Relaxed structures: P-31m PbSb2O6(10-11) on Cmcm Al2TiO5(010)

2 cells of PbSb2O6(10-11) on 2 of Al2TiO5(010), with [2-1-1-3] along [100]; the film is strained by −3.0% and −4.8% in the plane and +4.3% along its normal. The learned potential PET-MAD placed the film on the substrate, for up to three pairs of terminations. DFT then relaxed up to 6 Å on each side of the interface, with the rest of the substrate held and the rest of the film rigid, and the same atoms of each slab alone.

The interface (32 Al, 152 O, 12 Pb, 24 Sb and 16 Ti atoms), relaxed in r2SCAN+rVV10:
236
Lattice="-7.1802 0 0 -3.5901 -9.6411 0 0 0 53.76" pbc="T T F"
O -7.181 -8.669 7.173
O -3.591 -8.669 7.173
O -7.184 -5.79 7.169
O -3.594 -5.79 7.169
Ti -7.182 -7.228 8.194
Ti -3.592 -7.228 8.194
Al -7.181 -4.385 8.246
Al -3.591 -4.385 8.246
Al -7.18 -0.434 8.25
Al -3.59 -0.434 8.25
O -5.386 -4.122 8.44
O -1.796 -4.122 8.44
O -5.386 -0.69 8.444
O -1.796 -0.69 8.444
O -7.181 -2.407 8.895
O -3.591 -2.407 8.895
O -8.976 -7.229 9.131
O -5.386 -7.229 9.131
Ti -5.386 -2.41 9.714
Ti -1.796 -2.41 9.714
O -7.182 -9.024 9.756
O -3.592 -9.024 9.756
O -7.182 -5.436 9.753
O -3.592 -5.436 9.753
Al -8.977 -8.993 10.126
Al -5.387 -8.993 10.126
Al -8.977 -5.47 10.126
Al -5.387 -5.47 10.126
O -5.386 -3.71 10.986
O -1.796 -3.71 10.986
O -5.387 -1.113 10.989
O -1.797 -1.113 10.989
O -8.976 -8.503 11.861
O -5.386 -8.503 11.861
O -8.976 -5.96 11.86
O -5.386 -5.96 11.86
Al -5.385 -4.28 12.735
Al -1.795 -4.28 12.735
Al -5.385 -0.54 12.735
Al -1.795 -0.54 12.735
Ti -8.975 -7.231 13.151
Ti -5.385 -7.231 13.151
O -7.18 -4.182 13.172
O -3.59 -4.182 13.172
O -7.18 -0.639 13.172
O -3.59 -0.639 13.172
O -5.385 -2.41 13.613
O -1.795 -2.41 13.613
O -7.18 -7.231 13.901
O -3.59 -7.231 13.901
O -8.975 -9.002 14.342
O -5.385 -9.002 14.342
O -8.975 -5.46 14.342
O -5.385 -5.46 14.342
Ti -7.18 -2.41 14.363
Ti -3.59 -2.41 14.363
Al -7.18 -9.101 14.779
Al -3.59 -9.101 14.779
Al -7.18 -5.361 14.779
Al -3.59 -5.361 14.779
O -7.18 -3.693 15.673
O -3.59 -3.693 15.673
O -7.18 -1.127 15.673
O -3.59 -1.127 15.673
O -7.18 -8.514 16.504
O -3.59 -8.514 16.504
O -7.18 -5.948 16.504
O -3.59 -5.948 16.504
Al -7.18 -4.28 17.398
Al -3.59 -4.28 17.398
Al -7.18 -0.54 17.398
Al -3.59 -0.54 17.398
Ti -7.18 -7.231 17.814
Ti -3.59 -7.231 17.814
O -5.385 -4.182 17.835
O -1.795 -4.182 17.835
O -5.385 -0.639 17.835
O -1.795 -0.639 17.835
O -7.18 -2.41 18.277
O -3.59 -2.41 18.277
O -8.975 -7.231 18.564
O -5.385 -7.231 18.564
O -7.18 -9.002 19.006
O -3.59 -9.002 19.006
O -7.18 -5.46 19.006
O -3.59 -5.46 19.006
Ti -5.385 -2.41 19.027
Ti -1.795 -2.41 19.027
Al -8.975 -9.101 19.443
Al -5.385 -9.101 19.443
Al -8.975 -5.361 19.443
Al -5.385 -5.361 19.443
O -5.414 -3.686 20.329
O -1.768 -3.694 20.323
O -5.389 -1.13 20.329
O -1.786 -1.132 20.323
O -8.984 -8.52 21.191
O -5.378 -8.513 21.172
O -8.919 -5.94 21.2
O -5.443 -5.942 21.181
Al -5.423 -4.249 22.05
Al -1.794 -0.561 22.037
Al -1.764 -4.23 22.054
Al -5.381 -0.583 22.067
O -3.598 -4.251 22.387
O -3.576 -0.581 22.431
Ti -8.958 -7.236 22.48
Ti -5.404 -7.233 22.486
O -7.188 -0.637 22.478
O -7.178 -4.198 22.551
O -1.828 -2.457 22.913
O -5.373 -2.379 22.968
O -3.576 -7.148 23.159
O -7.199 -7.296 23.328
O -8.984 -9.054 23.746
O -5.363 -8.917 23.701
O -5.406 -5.547 23.728
Ti -7.219 -2.332 23.686
O -8.959 -5.5 23.786
Ti -3.598 -2.468 23.838
Al -3.596 -5.338 23.863
Al -7.156 -9.185 23.971
Al -3.612 -9.145 24.212
Al -7.164 -5.36 24.244
O -3.716 -3.882 24.898
O -7.514 -1.142 24.949
O -3.357 -1.067 24.924
O -7.105 -3.669 24.999
O -3.467 -8.213 25.768
O -7.084 -5.762 26.151
O -5.378 -0.909 26.477
O -7.353 -8.402 26.689
O -2.039 -3.495 26.819
Sb -9.291 -8.71 26.986
Sb -7.374 -3.879 26.967
Pb -2.055 -0.962 27.044
Pb -3.608 -5.079 27.349
O -5.445 -3.555 27.278
O -9.152 -6.956 27.811
Sb -7.165 -6.805 27.899
O -7.431 -2.177 28.015
Sb -5.546 -1.8 28.201
O -5.262 -6.98 28.359
O -7.422 -4.994 28.597
O -3.609 -1.881 28.586
O -9.494 -9.548 28.753
O -7.3 -7.57 29.745
O -5.069 -9.471 29.833
O -3.332 -4.556 29.8
O -5.574 -2.538 30.034
Sb -5.402 -7.606 30.293
Sb -3.648 -2.705 30.407
O -3.485 -7.222 30.648
O -1.728 -2.44 30.716
Pb -7.171 -4.104 31.042
Pb -8.934 -8.859 31.115
O -5.511 -5.851 31.22
O -3.728 -0.999 31.364
Sb -3.596 -5.497 31.597
Sb -1.801 -0.677 31.597
O -5.754 -8.456 32.123
O -8.869 -5.571 32.108
O -3.959 -3.635 32.123
O -7.074 -0.75 32.108
O -8.657 -8.057 33.472
O -3.754 -6.119 33.486
O -6.862 -3.237 33.472
O -1.959 -1.298 33.486
Sb -9.025 -6.197 33.996
Sb -7.23 -1.376 33.996
O -7.105 -5.856 34.317
O -5.31 -1.036 34.317
Pb -5.422 -7.565 34.614
Pb -3.627 -2.744 34.614
O -3.742 -9.276 34.92
O -1.947 -4.455 34.92
Sb -9.003 -8.932 35.237
Sb -7.208 -4.112 35.237
O -7.095 -9.006 35.747
O -5.3 -4.186 35.747
O -9.366 -7.07 35.762
O -7.57 -2.25 35.762
O -9.16 -9.554 37.125
O -5.088 -6.672 37.111
O -7.365 -4.734 37.125
O -3.293 -1.851 37.111
Sb -7.251 -9.632 37.635
Sb -5.456 -4.811 37.635
O -5.332 -9.291 37.956
O -3.536 -4.471 37.956
Pb -9.033 -6.179 38.253
Pb -7.238 -1.359 38.253
O -7.353 -7.89 38.559
O -5.558 -3.07 38.559
Sb -5.434 -7.547 38.876
Sb -3.639 -2.727 38.876
O -3.526 -7.621 39.386
O -5.797 -5.685 39.401
O -1.731 -2.8 39.386
O -4.002 -0.864 39.401
O -5.591 -8.169 40.764
O -8.7 -5.287 40.751
O -3.796 -3.348 40.764
O -6.905 -0.466 40.751
Sb -3.683 -8.246 41.275
Sb -1.887 -3.426 41.275
O -8.943 -7.906 41.595
O -7.148 -3.085 41.595
Pb -5.521 -4.859 41.785
Pb -3.726 -0.038 41.785
O -3.775 -6.492 42.182
O -1.98 -1.671 42.182
Sb -9.033 -6.18 42.535
Sb -7.238 -1.36 42.535
O -7.122 -6.28 43.019
O -5.327 -1.459 43.019
O -3.958 -9.13 43.087
O -2.163 -4.309 43.087
O -6.889 -8.891 44.137
O -5.094 -4.07 44.137
O -9.167 -6.902 44.398
O -7.372 -2.081 44.398
Sb -7.237 -7.06 44.857
Sb -5.442 -2.239 44.857
O -5.258 -6.827 45.033
O -3.463 -2.006 45.033
Pb -3.629 -8.499 45.587
Pb -1.834 -3.678 45.587
O -7.151 -5.37 45.879
Sb -5.194 -5.017 45.857
O -5.356 -0.549 45.879
Sb -3.399 -0.196 45.857
O -7.481 -8.05 46.535
O -5.686 -3.229 46.535
O -3.485 -5.216 46.567
O -1.69 -0.395 46.567

The strained slab of P-31m PbSb2O6(10-11) alone (72 O, 12 Pb and 24 Sb atoms), relaxed in r2SCAN+rVV10:
108
Lattice="-7.1802 0 0 -3.5901 -9.6411 0 0 0 33.6" pbc="T T F"
O -3.799 -8.528 6.718
O -6.99 -5.675 6.731
O -2.004 -3.707 6.718
O -5.195 -0.854 6.731
Sb -9.265 -8.714 7.408
O -7.314 -8.356 7.378
Sb -7.47 -3.893 7.409
O -5.519 -3.536 7.378
Pb -3.654 -5.222 7.663
Pb -1.859 -0.401 7.663
O -9.208 -6.905 8.224
O -7.413 -2.085 8.224
Sb -7.234 -6.669 8.4
Sb -5.439 -1.849 8.4
O -5.31 -6.827 8.855
O -3.514 -2.007 8.855
O -7.573 -4.839 9.123
O -5.778 -0.018 9.123
O -5.125 -9.418 10.155
O -7.343 -7.448 10.234
O -3.33 -4.597 10.155
O -5.547 -2.628 10.234
Sb -5.433 -7.548 10.713
Sb -3.638 -2.728 10.713
O -3.51 -7.24 11.048
O -1.714 -2.419 11.048
Pb -8.937 -8.872 11.46
Pb -7.142 -4.052 11.46
O -5.516 -5.828 11.668
O -3.721 -1.007 11.668
Sb -3.593 -5.494 11.958
Sb -1.798 -0.673 11.958
O -5.751 -8.452 12.484
O -8.866 -5.567 12.469
O -3.956 -3.632 12.484
O -7.071 -0.747 12.469
O -8.654 -8.054 13.833
O -3.751 -6.116 13.847
O -6.859 -3.233 13.833
O -1.956 -1.295 13.847
Sb -9.022 -6.193 14.357
Sb -7.227 -1.372 14.357
O -7.103 -5.853 14.678
O -5.307 -1.032 14.678
Pb -5.419 -7.561 14.975
Pb -3.624 -2.741 14.975
O -3.739 -9.272 15.281
O -1.944 -4.452 15.281
Sb -9 -8.929 15.598
Sb -7.205 -4.109 15.598
O -7.092 -9.003 16.108
O -9.363 -7.067 16.123
O -5.297 -4.182 16.108
O -7.567 -2.246 16.123
O -9.158 -9.551 17.486
O -5.085 -6.668 17.472
O -7.362 -4.73 17.486
O -3.29 -1.848 17.472
Sb -7.249 -9.628 17.996
Sb -5.453 -4.808 17.996
O -5.329 -9.288 18.317
O -3.534 -4.467 18.317
Pb -9.03 -6.176 18.614
Pb -7.235 -1.355 18.614
O -7.351 -7.887 18.92
O -5.556 -3.066 18.92
Sb -5.431 -7.544 19.237
Sb -3.636 -2.723 19.237
O -3.523 -7.617 19.747
O -1.728 -2.797 19.747
O -5.794 -5.681 19.762
O -3.999 -0.861 19.762
O -5.589 -8.165 21.125
O -8.697 -5.283 21.111
O -3.793 -3.345 21.125
O -6.902 -0.462 21.111
Sb -3.68 -8.243 21.635
Sb -1.885 -3.422 21.635
O -8.94 -7.902 21.956
O -7.145 -3.082 21.956
Pb -5.519 -4.855 22.146
Pb -3.723 -0.035 22.146
O -3.772 -6.488 22.543
O -1.977 -1.668 22.543
Sb -9.03 -6.177 22.896
Sb -7.235 -1.356 22.896
O -3.955 -9.126 23.448
O -7.119 -6.276 23.38
O -2.16 -4.306 23.448
O -5.324 -1.456 23.38
O -6.886 -8.887 24.497
O -5.091 -4.067 24.497
O -9.164 -6.898 24.759
O -7.369 -2.078 24.759
Sb -7.234 -7.056 25.218
Sb -5.439 -2.236 25.218
O -5.255 -6.823 25.393
O -3.46 -2.002 25.393
Pb -3.626 -8.495 25.948
Pb -1.831 -3.675 25.948
O -7.148 -5.366 26.24
Sb -5.191 -5.013 26.218
O -5.353 -0.546 26.24
Sb -3.396 -0.193 26.218
O -7.478 -8.046 26.896
O -3.482 -5.212 26.928
O -5.683 -3.226 26.896
O -1.687 -0.392 26.928
